Relaxed crystal structures

Au5Tl (P6/mmm), relaxed in r2SCAN:
{"group": "P6/mmm", "cell": {"a": 5.6, "c": 4.642}, "sites": [["Au", "2c", "1/3", "2/3", 0], ["Au", "3g", 0.5, 0, 0.5], ["Tl", "1a", 0, 0, 0]]}

Sr3Au8 (Immm), relaxed in r2SCAN:
{"group": "Immm", "cell": {"a": 3.984, "b": 4.59, "c": 29.176}, "sites": [["Sr", "2a", 0, 0, 0], ["Sr", "4j", 0.5, 0, 0.354], ["Au", "4i", 0, 0, 0.2572], ["Au", "4i", 0, 0, 0.4531], ["Au", "4j", 0.5, 0, 0.0966], ["Au", "4j", 0.5, 0, 0.1887]]}

Au2Bi (Fd-3m), relaxed in r2SCAN:
{"group": "Fd-3m", "origin": 2, "cell": {"a": 8.026}, "sites": [["Au", "16c", 0, 0, 0], ["Bi", "8b", 0.375, 0.375, 0.375]]}

Ca2Au17 (R-3m), relaxed in r2SCAN:
{"group": "R-3m", "cell": {"a": 9.614, "c": 13.96}, "sites": [["Ca", "6c", 0, 0, 0.3385], ["Au", "6c", 0, 0, 0.1031], ["Au", "9d", 0.5, 0, 0.5], ["Au", "18f", 0.3153, 0, 0], ["Au", "18h", 0.1642, 0.8358, 0.4904]]}

Au7Tl2 (R-3m), relaxed in r2SCAN:
{"group": "R-3m", "cell": {"a": 5.631, "c": 41.642}, "sites": [["Au", "3a", 0, 0, 0], ["Au", "6c", 0, 0, 0.1112], ["Au", "6c", 0, 0, 0.2223], ["Au", "9d", 0.5, 0, 0.5], ["Au", "18h", 0.1652, 0.8348, 0.7219], ["Tl", "6c", 0, 0, 0.3526], ["Tl", "6c", 0, 0, 0.4483]]}

SrAu2 (Imma), relaxed in r2SCAN:
{"group": "Imma", "cell": {"a": 4.758, "b": 7.552, "c": 8.253}, "sites": [["Sr", "4e", 0, 0.25, 0.5362], ["Au", "8h", 0, 0.0414, 0.1637]]}
